Relaxed point defects in Rb2Zn3Sn2S8 (C222)

Each is one defect in a periodic cell, named by the atoms that it adds and removes. Nearby atoms may have rearranged, and its site needn't be the most stable one. Unless it was free, the lattice is the bulk crystal's, which may come from another functional.

Rb in place of one S atom (Rb9S31Sn8Zn12, charge -2, atomic moments summing to 0.7 μB), loosely relaxed in r2SCAN:
60
Lattice="10.8393 0 0 5.4197 0 10.7771 2.7098 -12.4411 0" pbc="T T T"
Zn 10.818 -9.769 0.012
Zn 5.279 -0.039 0.023
Zn 8.086 -2.695 0.084
S 12.264 -4.311 1.098
S 9.679 -1.328 1.109
S 3.752 -1.315 1.168
S 4.218 -11.122 1.26
S 9.459 -11.227 1.396
S 6.785 -8.254 1.389
S 12.071 -8.305 1.369
Rb 9.412 -6.113 1.391
Rb 4.132 -6.044 1.362
S 6.698 -3.907 1.481
Sn 13.668 -9.658 2.546
Sn 8.072 -9.752 2.734
Sn 11.064 -2.768 2.662
Sn 5.095 -2.421 2.968
Rb 8.019 -1.071 3.597
S 6.503 -11.102 3.992
S 12.401 -11.04 4.028
S 4.074 -8.194 3.979
Rb 12.096 -6.303 4.038
Rb 6.705 -6.106 4.048
S 3.803 -4.265 4.029
S 9.48 -8.379 4.1
S 12.444 -1.204 4.108
S 9.411 -4.201 4.208
Zn 10.776 -9.912 5.333
Zn 13.741 -12.383 5.398
Zn 7.798 -12.339 5.394
Zn 5.382 -9.549 5.424
Zn 13.486 -2.825 5.409
Zn 8.613 -3.116 6.018
S 9.817 -11.85 6.102
S 12.075 -8.417 6.725
S 6.605 -8.126 6.709
Rb 14.808 -6.228 6.742
S 6.679 -4.068 6.698
S 3.858 -1.304 6.728
S 15.046 -11.088 6.796
Rb 9.459 -6.421 6.788
S 12.193 -4.195 6.784
S 9.587 -1.225 6.812
Sn 8.342 -9.731 7.943
Sn 13.526 -9.754 8.105
Sn 5.336 -2.614 8.113
Sn 11 -2.649 8.179
S 9.463 -4.13 9.278
S 6.878 -1.222 9.272
S 12.06 -11.128 9.427
S 17.516 -11.07 9.423
Rb 6.725 -6.332 9.381
S 14.809 -4.114 9.421
S 14.838 -8.304 9.511
Rb 12.17 -6.187 9.506
S 12.319 -1.171 9.51
S 9.495 -8.066 9.661
Zn 8.199 -12.289 10.6
Zn 8.059 -2.783 10.596
Zn 10.835 -9.567 10.73

Zn in place of one S atom (Rb8S31Sn8Zn13, charge +2), relaxed in r2SCAN:
60
Lattice="10.8393 0 0 5.4197 0 10.7771 2.7098 -12.4411 0" pbc="T T T"
Zn 5.38 -9.773 0.016
Zn 2.789 -2.741 0.056
S 9.449 -11.198 1.319
Rb 9.441 -6.225 1.333
S 6.794 -4.117 1.331
S 9.418 -1.342 1.319
S 4.119 -11.241 1.389
S 6.707 -8.353 1.358
S 12.101 -8.37 1.362
Rb 4.076 -6.108 1.398
S 12.193 -4.145 1.358
S 3.997 -1.291 1.378
Sn 13.484 -9.828 2.655
Zn 7.797 -0.335 2.719
Sn 8.034 -9.754 2.752
Sn 10.91 -2.707 2.755
Sn 5.752 -2.381 2.777
S 6.598 -11.241 4.014
S 3.979 -8.398 4.041
Rb 6.731 -6.19 4.035
Rb 12.217 -6.226 4.049
S 9.423 -4.117 4.039
S 4.239 -3.94 4.005
S 11.971 -11.317 4.053
S 9.47 -8.363 4.06
S 12.274 -1.24 4.06
Zn 13.632 -2.735 5.333
Zn 5.327 -9.751 5.402
Zn 10.752 -9.749 5.441
Zn 10.822 -0.081 5.435
Zn 7.798 -12.121 5.699
Zn 8.471 -2.968 5.741
S 14.934 -11.217 6.74
S 6.722 -8.372 6.726
S 12.142 -8.372 6.711
Rb 14.89 -6.211 6.694
S 6.783 -4.12 6.716
S 12.213 -4.108 6.683
S 9.531 -11.214 6.803
Rb 9.49 -6.32 6.767
S 3.963 -1.293 6.787
S 9.401 -1.247 6.843
Sn 13.505 -9.807 8.092
Sn 5.455 -2.659 8.126
Sn 10.912 -2.694 8.134
Sn 8.09 -9.755 8.15
S 12.048 -11.202 9.414
S 17.486 -11.223 9.429
S 14.88 -8.355 9.436
Rb 6.761 -6.226 9.448
Rb 12.182 -6.249 9.431
S 14.904 -4.156 9.393
S 9.475 -4.146 9.405
S 12.314 -1.242 9.441
S 9.458 -8.328 9.495
S 6.877 -1.285 9.488
Zn 8.147 -12.405 10.741
Zn 16.252 -9.735 10.734
Zn 13.498 -2.83 10.716
Zn 10.706 -0.113 10.712

Zn in place of one S atom (Rb8S31Sn8Zn13, charge +4), loosely relaxed in r2SCAN:
60
Lattice="10.8393 0 0 5.4197 0 10.7771 2.7098 -12.4411 0" pbc="T T T"
Zn 5.436 -9.768 0.007
S 9.438 -11.173 1.326
Rb 4.035 -6.417 1.345
Rb 9.498 -6.286 1.347
S 9.483 -1.352 1.278
S 3.828 -1.143 1.336
S 4.163 -11.23 1.377
S 6.756 -8.354 1.361
S 12.134 -8.398 1.392
S 12.244 -4.115 1.358
S 6.845 -4.046 1.448
Sn 4.924 -2.991 2.234
Zn 11.127 -12.169 2.417
Sn 13.623 -9.756 2.682
Sn 8.025 -9.732 2.817
Sn 10.923 -2.727 2.783
S 6.604 -11.261 4.029
S 9.416 -4.123 4.017
S 12.297 -1.23 4.04
S 9.489 -8.358 4.088
S 4.068 -8.345 4.095
Rb 12.175 -6.276 4.085
Rb 6.755 -6.226 4.086
S 4.069 -4.119 4.085
S 12.152 -11.179 4.155
Zn 5.373 -9.754 5.444
Zn 13.468 -2.727 5.396
Zn 10.727 -9.709 5.516
Zn 10.906 -0.112 5.503
Zn 7.744 -12.119 5.762
Zn 8.471 -3.009 5.751
S 6.748 -8.361 6.744
S 12.161 -8.362 6.746
S 6.754 -4.133 6.715
S 12.166 -4.134 6.744
S 9.527 -11.24 6.801
S 14.988 -11.222 6.785
Rb 9.487 -6.308 6.807
Rb 14.879 -6.268 6.781
S 3.9 -1.338 6.771
S 9.392 -1.258 6.827
Sn 8.107 -9.758 8.149
Sn 13.533 -9.804 8.099
Sn 5.402 -2.676 8.099
Sn 10.865 -2.689 8.155
S 6.853 -1.218 9.35
S 12.065 -11.215 9.407
S 17.495 -11.225 9.429
Rb 6.768 -6.235 9.443
S 12.298 -1.226 9.435
S 9.503 -8.352 9.48
S 14.893 -8.351 9.456
Rb 12.197 -6.261 9.457
S 14.906 -4.143 9.463
S 9.491 -4.1 9.556
Zn 8.198 -12.369 10.702
Zn 16.286 -9.708 10.71
Zn 13.489 -2.761 10.666
Zn 7.998 -2.681 10.689
Zn 10.752 -0.072 10.685

Zn in place of one S atom (Rb8S31Sn8Zn13, charge -2), loosely relaxed in r2SCAN:
60
Lattice="10.8393 0 0 5.4197 0 10.7771 2.7098 -12.4411 0" pbc="T T T"
Zn 5.368 -9.744 0.038
Zn 2.682 -2.917 0.044
Zn 7.967 -2.75 0.004
Zn 5.306 -0.141 0.006
Zn 10.834 -9.789 0.06
Zn 10.607 -0.015 0.128
S 12.348 -4.523 1.2
S 6.717 -4.292 1.171
Rb 4.108 -6.252 1.35
S 3.902 -1.41 1.28
S 4.082 -11.232 1.365
S 9.447 -11.218 1.417
S 12.15 -8.378 1.389
S 6.694 -8.301 1.363
Rb 9.477 -6.111 1.361
S 8.887 -1.084 1.373
Sn 11.049 -2.542 2.484
Sn 13.562 -9.794 2.73
Sn 8.052 -9.729 2.747
Sn 5.566 -2.647 2.767
Zn 7.589 -0.378 3.338
Rb 12.169 -6.155 4.021
Rb 6.774 -6.112 4.016
S 4.005 -4.234 4.03
S 9.442 -4.025 4.025
S 6.785 -11.227 4.111
S 4.11 -8.359 4.083
S 9.506 -8.286 4.059
S 12.132 -11.175 4.155
S 12.432 -1.156 4.269
Zn 5.89 -0.067 5.164
Zn 5.447 -9.807 5.415
Zn 13.651 -2.747 5.36
Zn 10.808 -9.673 5.46
Zn 8.292 -2.731 5.462
Zn 10.904 -0.076 5.505
S 4.264 -1.228 6.517
S 6.748 -8.325 6.734
Rb 9.477 -6.193 6.687
Rb 14.916 -6.18 6.741
S 12.238 -4.125 6.731
S 6.799 -4.045 6.696
S 9.618 -11.128 6.824
S 14.972 -11.149 6.824
S 12.198 -8.274 6.759
S 9.346 -1.201 6.824
Sn 10.828 -2.694 8.049
Sn 8.108 -9.781 8.112
Sn 13.541 -9.747 8.142
Sn 5.437 -2.596 8.09
Rb 6.746 -6.238 9.349
S 9.445 -4.181 9.314
S 17.464 -11.185 9.41
Rb 12.183 -6.227 9.395
S 14.864 -4.042 9.405
S 12.225 -1.252 9.365
S 12.104 -11.15 9.479
S 9.463 -8.309 9.473
S 14.912 -8.322 9.535
S 6.722 -1.306 9.65

Zn in place of one S atom (Rb8S31Sn8Zn13, charge -4), loosely relaxed in r2SCAN:
60
Lattice="10.8393 0 0 5.4197 0 10.7771 2.7098 -12.4411 0" pbc="T T T"
Zn 8.157 -2.84 0.05
Zn 10.819 -9.668 0.061
S 4.13 -11.134 1.239
S 12.13 -8.186 1.216
S 6.881 -4.298 1.231
S 9.464 -11.155 1.331
S 6.781 -8.32 1.274
Rb 9.504 -6.26 1.29
S 12.247 -4.128 1.304
S 3.921 -1.273 1.272
Rb 4.131 -6.114 1.396
S 9.436 -1.34 1.357
Sn 8.029 -9.785 2.709
Sn 10.889 -2.719 2.698
Sn 5.76 -2.371 2.835
Sn 13.493 -9.746 2.871
S 6.488 -11.071 4.024
S 9.461 -8.374 4.046
Rb 12.333 -6.301 3.992
Rb 6.875 -6.06 4
S 9.692 -4.333 4.028
S 4.153 -3.993 4.024
S 11.621 -11.638 4.14
S 4.322 -7.958 4.086
S 12.223 -1.277 4.077
Zn 7.31 -0.845 4.456
Zn 5.251 -0.014 5.233
Zn 8.207 -2.863 5.252
Zn 10.69 -9.939 5.394
Zn 5.382 -9.512 5.371
Zn 13.59 -2.751 5.356
Zn 10.635 -0.082 5.38
S 14.874 -11.125 6.557
S 12.093 -8.418 6.615
Rb 9.515 -6.235 6.73
Rb 14.927 -6.161 6.718
S 9.287 -11.189 6.785
S 6.762 -8.244 6.831
S 6.837 -4.208 6.769
S 12.272 -4.178 6.751
S 9.459 -1.511 6.791
S 3.886 -1.255 6.76
Sn 13.5 -9.797 8.011
Sn 5.431 -2.661 7.975
Sn 8.106 -9.701 8.22
Sn 10.978 -2.691 8.183
S 12.095 -11.203 9.347
S 14.867 -8.338 9.347
Rb 6.789 -6.169 9.443
Rb 12.231 -6.247 9.388
S 9.509 -4.175 9.432
S 14.951 -4.136 9.378
S 6.805 -1.286 9.385
S 17.453 -11.153 9.483
S 9.547 -8.191 9.485
S 12.388 -1.255 9.545
Zn 10.822 -9.744 10.737
Zn 8.178 -2.695 10.728
Zn 8.127 -12.415 10.776
Zn 10.766 -0.062 10.772

Zn in place of one S atom (Rb8S31Sn8Zn13, charge +3, atomic moments summing to 0.6 μB), loosely relaxed in r2SCAN:
60
Lattice="10.8393 0 0 5.4197 0 10.7771 2.7098 -12.4411 0" pbc="T T T"
Zn 5.416 -9.781 0.004
Zn 2.707 -2.764 0.008
S 9.431 -11.181 1.306
Rb 9.441 -6.235 1.339
S 12.171 -4.155 1.35
S 6.746 -4.135 1.334
S 9.455 -1.37 1.28
S 4.154 -11.24 1.386
S 6.727 -8.36 1.358
S 12.125 -8.367 1.373
Rb 4.042 -6.19 1.354
S 3.896 -1.276 1.355
Zn 11.072 -12.219 2.44
Sn 13.615 -9.735 2.646
Sn 5.414 -2.629 2.72
Sn 8.026 -9.74 2.79
Sn 10.918 -2.733 2.781
S 6.599 -11.252 4.019
S 4.02 -4.119 4.033
S 9.386 -4.107 4.027
S 12.3 -1.256 4.049
S 12.146 -11.176 4.129
S 9.481 -8.358 4.071
S 4.062 -8.335 4.073
Rb 12.173 -6.263 4.067
Rb 6.726 -6.205 4.053
Zn 5.363 -9.744 5.431
Zn 13.535 -2.77 5.391
Zn 10.726 -9.715 5.494
Zn 10.899 -0.124 5.478
Zn 7.764 -12.119 5.735
Zn 8.463 -2.971 5.754
S 6.746 -8.362 6.741
S 12.154 -8.371 6.736
Rb 14.873 -6.231 6.742
S 6.745 -4.114 6.69
S 12.158 -4.138 6.722
S 9.534 -11.238 6.803
S 14.975 -11.219 6.765
Rb 9.473 -6.313 6.781
S 3.931 -1.327 6.773
S 9.394 -1.235 6.834
Sn 8.108 -9.758 8.149
Sn 13.528 -9.812 8.099
Sn 5.421 -2.674 8.125
Sn 10.864 -2.701 8.146
S 12.068 -11.218 9.411
S 17.504 -11.227 9.435
S 14.89 -8.35 9.449
Rb 12.173 -6.272 9.428
Rb 6.747 -6.229 9.435
S 9.445 -4.154 9.423
S 14.88 -4.153 9.424
S 6.883 -1.283 9.431
S 12.29 -1.246 9.438
S 9.478 -8.345 9.499
Zn 8.197 -12.398 10.71
Zn 16.284 -9.707 10.713
Zn 13.438 -2.831 10.697
Zn 10.697 -0.145 10.709

Zn in place of one Rb atom (Rb7S32Sn8Zn13, charge +1), relaxed in r2SCAN:
60
Lattice="10.8393 0 0 5.4197 0 10.7771 2.7098 -12.4411 0" pbc="T T T"
Zn 5.395 -9.801 0.008
Zn 10.866 -9.794 0.004
S 12.187 -8.393 1.329
Rb 9.504 -6.369 1.339
S 6.923 -4.177 1.273
S 4.137 -1.354 1.3
S 9.288 -1.215 1.277
S 4.17 -11.293 1.361
S 9.587 -11.261 1.362
S 6.74 -8.435 1.353
S 12.163 -3.934 1.383
Sn 5.755 -2.656 2.637
Sn 8.122 -9.851 2.692
Sn 13.608 -9.793 2.655
Sn 10.513 -2.655 2.715
Zn 2.724 -2.629 2.665
Rb 6.596 -6.332 3.885
Rb 12.356 -6.277 3.91
S 6.689 -11.293 4.029
S 12.119 -11.198 3.988
S 9.481 -8.366 4.019
S 4.102 -3.937 3.987
S 4.098 -8.406 4.078
S 9.38 -4.235 4.062
S 12.145 -1.39 4.069
S 6.99 -1.234 4.089
Zn 5.44 -9.809 5.384
Zn 10.84 -9.749 5.35
Zn 5.45 -0.004 5.391
Zn 13.462 -12.309 5.46
Zn 8.121 -2.787 5.453
Zn 13.556 -2.703 5.61
S 9.607 -11.221 6.72
S 6.759 -8.386 6.719
S 12.18 -8.348 6.707
Rb 9.474 -6.331 6.687
S 6.755 -4.191 6.708
S 12.245 -4.212 6.739
S 9.428 -1.319 6.718
S 14.998 -11.24 6.767
Rb 14.926 -6.316 6.798
S 4.025 -1.242 6.787
Sn 8.145 -9.829 8.064
Sn 13.552 -9.781 8.069
Sn 5.445 -2.719 8.085
Sn 10.866 -2.72 8.052
S 12.095 -11.224 9.372
S 17.523 -11.24 9.398
S 9.493 -8.413 9.439
S 14.928 -8.377 9.449
S 9.501 -4.175 9.393
S 12.295 -1.298 9.373
S 6.864 -1.236 9.371
S 14.972 -4.19 9.457
Rb 6.95 -6.295 9.578
Rb 12.052 -6.336 9.555
Zn 8.22 -2.67 10.529
Zn 13.658 -12.309 10.626
Zn 13.593 -2.754 10.663
Zn 8.127 -12.437 10.76

Zn in place of one Rb atom (Rb7S32Sn8Zn13, charge +2, atomic moments summing to 0.7 μB), relaxed in r2SCAN:
60
Lattice="10.8393 0 0 5.4197 0 10.7771 2.7098 -12.4411 0" pbc="T T T"
Zn 5.401 -9.823 0.005
S 12.199 -8.41 1.323
Rb 9.504 -6.32 1.341
S 6.926 -4.167 1.273
S 4.129 -1.354 1.3
S 9.29 -1.197 1.276
S 4.177 -11.297 1.357
S 9.587 -11.263 1.351
S 6.726 -8.437 1.362
S 12.157 -3.921 1.378
Sn 5.756 -2.646 2.634
Sn 8.12 -9.883 2.691
Sn 13.603 -9.843 2.664
Zn 2.723 -2.633 2.667
Sn 10.511 -2.638 2.717
Rb 6.592 -6.282 3.885
Rb 12.378 -6.225 3.896
S 6.692 -11.302 4.037
S 12.112 -11.219 3.99
S 9.496 -8.386 4.012
S 4.108 -3.922 3.993
S 4.101 -8.421 4.073
S 9.381 -4.227 4.063
S 12.149 -1.378 4.07
S 6.999 -1.229 4.082
Zn 5.448 -9.829 5.387
Zn 10.842 -9.784 5.355
Zn 5.45 -0.045 5.393
Zn 13.464 -12.339 5.461
Zn 8.122 -2.779 5.453
Zn 13.551 -2.698 5.617
S 9.602 -11.234 6.718
S 6.766 -8.388 6.713
S 12.178 -8.364 6.706
Rb 9.473 -6.282 6.684
S 6.759 -4.192 6.703
S 12.24 -4.206 6.746
S 9.417 -1.309 6.728
S 14.999 -11.242 6.763
Rb 14.922 -6.273 6.805
S 4.015 -1.239 6.8
Sn 8.137 -9.861 8.057
Sn 13.552 -9.812 8.075
Sn 5.453 -2.714 8.078
Sn 10.856 -2.714 8.054
S 12.1 -11.238 9.386
S 17.514 -11.24 9.397
S 9.488 -8.422 9.444
S 9.505 -4.174 9.401
S 12.31 -1.297 9.354
S 6.867 -1.227 9.366
S 14.919 -8.375 9.452
S 14.972 -4.176 9.456
Rb 12.053 -6.29 9.561
Rb 6.95 -6.245 9.575
Zn 8.203 -2.679 10.53
Zn 13.661 -12.363 10.632
Zn 13.595 -2.742 10.666
Zn 16.277 -9.805 10.772
Zn 5.419 -0.009 10.751

Zn in place of one Sn atom (Rb8S32Sn7Zn13, charge -2), relaxed in r2SCAN:
60
Lattice="10.8393 0 0 5.4197 0 10.7771 2.7098 -12.4411 0" pbc="T T T"
Zn 2.703 -2.707 0.007
Zn 8.146 -2.721 0.003
Zn 2.755 -12.312 0.085
Zn 5.355 -9.788 0.06
Zn 10.928 -9.666 0.06
S 9.569 -11.175 1.331
S 6.794 -8.329 1.314
S 12.17 -8.27 1.343
S 6.797 -4.135 1.348
S 3.991 -1.26 1.346
S 9.418 -1.273 1.332
S 4.1 -11.091 1.42
Rb 4.041 -6.371 1.367
Rb 9.524 -6.266 1.355
S 12.225 -4.124 1.361
Sn 8.133 -9.788 2.69
Zn 13.547 -9.677 2.695
Sn 5.415 -2.673 2.69
Sn 10.849 -2.654 2.697
S 6.694 -11.179 4.048
S 12.147 -11.09 3.967
S 4.082 -8.268 4.043
Rb 12.219 -6.371 4.022
Rb 6.74 -6.271 4.035
S 4.04 -4.127 4.037
S 9.476 -4.135 4.036
S 6.857 -1.268 4.029
S 9.461 -8.325 4.071
S 12.268 -1.262 4.058
Zn 13.496 -12.309 5.3
Zn 10.9 -9.786 5.332
Zn 5.33 -9.673 5.313
Zn 8.133 -12.424 5.387
Zn 8.147 -2.704 5.378
Zn 13.535 -2.718 5.385
S 9.561 -11.182 6.738
S 14.99 -11.186 6.727
S 6.756 -8.329 6.742
Rb 14.91 -6.268 6.704
Rb 9.48 -6.243 6.717
S 6.804 -4.118 6.732
S 12.212 -4.14 6.741
S 3.994 -1.28 6.732
S 9.43 -1.257 6.706
S 12.149 -8.323 6.764
Sn 8.123 -9.782 8.087
Sn 13.559 -9.782 8.07
Sn 5.434 -2.66 8.096
Sn 10.831 -2.663 8.069
S 12.115 -11.178 9.422
S 17.526 -11.184 9.431
S 9.525 -8.324 9.401
S 14.915 -8.323 9.418
Rb 12.196 -6.244 9.449
S 9.468 -4.126 9.432
S 14.894 -4.141 9.422
S 12.274 -1.28 9.43
Rb 6.777 -6.268 9.458
S 6.838 -1.259 9.457
Zn 13.548 -12.417 10.771

Zn in place of one Sn atom (Rb8S32Sn7Zn13, charge -1, atomic moments summing to 0.7 μB), relaxed in r2SCAN:
60
Lattice="10.8393 0 0 5.4197 0 10.7771 2.7098 -12.4411 0" pbc="T T T"
Zn 10.9 -9.695 0.041
Zn 2.705 -2.707 0.002
Zn 8.141 -2.713 0.004
Zn 2.745 -12.361 0.062
Zn 5.35 -9.794 0.057
S 9.561 -11.183 1.326
S 12.199 -8.325 1.339
Rb 9.506 -6.227 1.338
S 6.789 -4.13 1.346
S 9.41 -1.269 1.34
S 4.081 -11.111 1.404
S 6.742 -8.331 1.362
Rb 4.042 -6.298 1.367
S 12.223 -4.122 1.357
S 3.977 -1.257 1.353
Sn 8.132 -9.798 2.69
Zn 13.551 -9.729 2.698
Sn 5.417 -2.663 2.69
Sn 10.846 -2.654 2.698
S 12.169 -11.108 3.98
S 4.066 -8.318 4.041
S 9.516 -8.33 4.023
Rb 12.222 -6.297 4.021
Rb 6.763 -6.231 4.049
S 4.047 -4.122 4.04
S 9.478 -4.134 4.038
S 6.865 -1.262 4.028
S 12.274 -1.258 4.049
S 6.693 -11.179 4.05
Zn 13.502 -12.355 5.325
Zn 10.907 -9.794 5.335
Zn 5.352 -9.699 5.342
Zn 8.148 -2.704 5.38
Zn 13.536 -2.711 5.385
Zn 5.424 0 5.386
S 9.566 -11.178 6.727
S 14.988 -11.188 6.736
S 6.766 -8.329 6.727
S 12.177 -8.319 6.738
Rb 9.486 -6.228 6.718
Rb 14.922 -6.233 6.718
S 6.803 -4.114 6.733
S 12.215 -4.135 6.741
S 3.991 -1.273 6.735
S 9.417 -1.256 6.722
Sn 8.125 -9.79 8.08
Sn 13.558 -9.787 8.079
Sn 5.432 -2.657 8.094
Sn 10.832 -2.664 8.073
S 12.109 -11.172 9.435
S 17.525 -11.183 9.427
S 9.499 -8.32 9.425
S 14.909 -8.321 9.434
Rb 6.768 -6.231 9.443
Rb 12.192 -6.23 9.446
S 9.469 -4.128 9.433
S 14.888 -4.131 9.422
S 6.85 -1.254 9.445
S 12.276 -1.274 9.423
Zn 10.832 -0.002 10.768

Sn in place of one S atom (Rb8S31Sn9Zn12, charge -2), loosely relaxed in r2SCAN:
60
Lattice="10.8393 0 0 5.4197 0 10.7771 2.7098 -12.4411 0" pbc="T T T"
Zn 2.723 -12.381 0.024
Zn 8.208 -2.791 0.002
Zn 10.808 -9.673 0.082
S 6.834 -4.224 1.202
S 3.928 -1.283 1.2
S 9.46 -11.179 1.342
S 4.152 -11.122 1.279
S 6.773 -8.303 1.278
S 12.153 -8.233 1.263
Rb 9.505 -6.27 1.313
S 12.251 -4.146 1.3
Rb 4.095 -6.189 1.351
S 9.444 -1.328 1.358
Sn 5.597 -2.511 2.535
Sn 8.032 -9.771 2.697
Sn 10.908 -2.717 2.683
Sn 13.49 -9.766 2.911
S 6.52 -11.079 4.049
S 9.462 -8.381 4.047
S 4.282 -7.986 4.025
Rb 12.306 -6.29 3.996
Rb 6.857 -6.068 4.004
S 9.663 -4.282 4.048
S 4.169 -3.987 3.962
S 12.238 -1.257 4.049
S 11.578 -11.669 4.134
Sn 7.103 -1.033 4.387
Zn 5.347 -9.512 5.337
Zn 13.622 -2.699 5.319
Zn 10.698 -9.895 5.406
Zn 10.676 -0.061 5.36
Zn 7.899 -12.243 5.488
Zn 8.396 -2.899 5.48
S 14.899 -11.124 6.552
S 12.123 -8.406 6.608
Rb 9.527 -6.291 6.72
Rb 14.94 -6.178 6.698
S 12.31 -4.164 6.713
S 6.734 -8.244 6.796
S 6.853 -4.187 6.785
S 3.888 -1.258 6.8
S 9.374 -11.109 6.917
S 9.546 -1.408 6.895
Sn 13.525 -9.789 8.004
Sn 5.432 -2.666 8.021
Sn 8.029 -9.668 8.238
Sn 11.024 -2.744 8.18
S 12.093 -11.179 9.337
S 14.885 -8.341 9.362
Rb 12.235 -6.291 9.366
S 9.538 -4.197 9.416
S 14.94 -4.154 9.386
S 6.811 -1.276 9.404
S 17.444 -11.158 9.495
S 9.517 -8.23 9.469
Rb 6.775 -6.197 9.453
S 12.376 -1.258 9.501
Zn 10.828 -9.742 10.748
Zn 8.143 -2.748 10.674
Zn 10.782 -0.001 10.71

Sn in place of one Rb atom (Rb7S32Sn9Zn12, charge +1), relaxed in r2SCAN:
60
Lattice="10.8393 0 0 5.4197 0 10.7771 2.7098 -12.4411 0" pbc="T T T"
Zn 2.739 -2.7 0.011
Zn 8.113 -2.692 0.006
S 4.133 -11.262 1.333
S 9.556 -11.105 1.332
S 6.658 -8.325 1.286
Rb 9.496 -6.136 1.333
S 6.793 -4.108 1.343
S 12.321 -8.342 1.368
Sn 4.095 -7.177 1.399
S 12.236 -4.081 1.37
S 3.994 -1.221 1.35
S 9.377 -1.227 1.354
Sn 13.48 -9.993 2.733
Sn 8.121 -9.757 2.716
Sn 5.393 -2.68 2.676
Sn 10.841 -2.628 2.688
S 4.044 -8.346 3.889
S 6.679 -11.168 4.019
S 9.498 -8.264 3.994
Rb 6.76 -6.11 4.022
Rb 12.22 -6.129 4.025
S 4.035 -4.126 4.037
S 9.471 -4.083 4.045
S 6.833 -1.25 4.023
S 12.277 -1.222 4.046
S 12.021 -11.249 4.109
Zn 5.502 -9.726 5.404
Zn 10.806 -9.674 5.399
Zn 8.116 -2.683 5.384
Zn 13.562 -2.693 5.378
Zn 5.417 -0.012 5.384
Zn 10.836 -0.049 5.434
S 9.541 -11.13 6.738
S 14.97 -11.105 6.693
S 6.755 -8.261 6.732
S 12.167 -8.274 6.718
Rb 14.898 -6.154 6.743
Rb 9.495 -6.145 6.724
S 6.793 -4.1 6.739
S 12.213 -4.078 6.734
S 3.972 -1.222 6.737
S 9.376 -1.243 6.764
Sn 8.085 -9.761 8.078
Sn 13.548 -9.722 8.073
Sn 5.415 -2.635 8.069
Sn 10.835 -2.638 8.097
S 12.147 -11.212 9.372
S 17.518 -11.163 9.432
S 14.905 -8.258 9.444
S 14.899 -4.086 9.438
S 6.879 -1.253 9.405
S 12.304 -1.224 9.41
S 9.52 -8.324 9.505
Rb 6.836 -6.1 9.485
Rb 12.161 -6.116 9.456
S 9.496 -4.1 9.455
Zn 10.853 -9.878 10.716
Zn 16.235 -9.698 10.715
Zn 16.241 -0.073 10.734
Zn 10.867 -0.019 10.772

Sn in place of one Zn atom (Rb8S32Sn9Zn11, charge +2), loosely relaxed in r2SCAN:
60
Lattice="10.8393 0 0 5.4197 0 10.7771 2.7098 -12.4411 0" pbc="T T T"
Zn 10.739 -9.69 0.057
Zn 2.802 -2.76 0.061
S 6.757 -8.329 1.349
S 12.189 -8.343 1.32
Rb 4.076 -6.221 1.342
Rb 9.478 -6.225 1.341
S 12.198 -4.109 1.325
S 4.18 -11.157 1.391
S 9.566 -11.209 1.357
S 6.794 -4.118 1.353
S 9.367 -1.293 1.389
S 3.983 -1.243 1.356
Sn 8.136 -9.783 2.698
Sn 5.415 -2.663 2.704
Sn 13.485 -9.732 2.776
Sn 10.906 -2.71 2.775
S 6.674 -11.19 4.014
S 12.097 -11.224 4.037
S 4.094 -8.326 4.04
S 9.506 -8.332 4.042
Rb 6.775 -6.223 4.039
Rb 12.197 -6.226 4.049
S 4.043 -4.117 4.044
S 9.458 -4.119 4.041
S 6.875 -1.252 4.016
S 12.297 -1.224 4.036
Zn 5.415 -0.003 5.341
Zn 5.423 -9.754 5.385
Zn 10.838 -9.743 5.38
Zn 8.13 -2.69 5.384
Zn 13.556 -2.703 5.383
Zn 10.845 -0.001 5.414
S 9.577 -11.225 6.719
S 15.002 -11.192 6.748
S 6.745 -8.32 6.725
S 12.166 -8.339 6.724
Rb 9.504 -6.206 6.722
Rb 14.889 -6.238 6.722
S 6.808 -4.125 6.726
S 12.224 -4.107 6.724
S 9.394 -1.253 6.743
S 3.971 -1.222 6.726
Sn 8.195 -9.733 7.983
Sn 5.356 -2.715 7.984
Sn 13.545 -9.786 8.064
Sn 10.849 -2.658 8.066
S 12.106 -11.205 9.406
S 17.491 -11.151 9.37
S 9.486 -8.344 9.444
S 14.915 -8.326 9.417
Rb 6.777 -6.223 9.424
Rb 12.195 -6.224 9.424
S 9.472 -4.115 9.42
S 14.904 -4.105 9.445
S 6.899 -1.296 9.364
S 12.282 -1.238 9.412
Zn 10.93 -9.694 10.715
Zn 13.457 -2.758 10.712
Sn 5.42 -0.007 10.762
Zn 10.835 -0.001 10.77
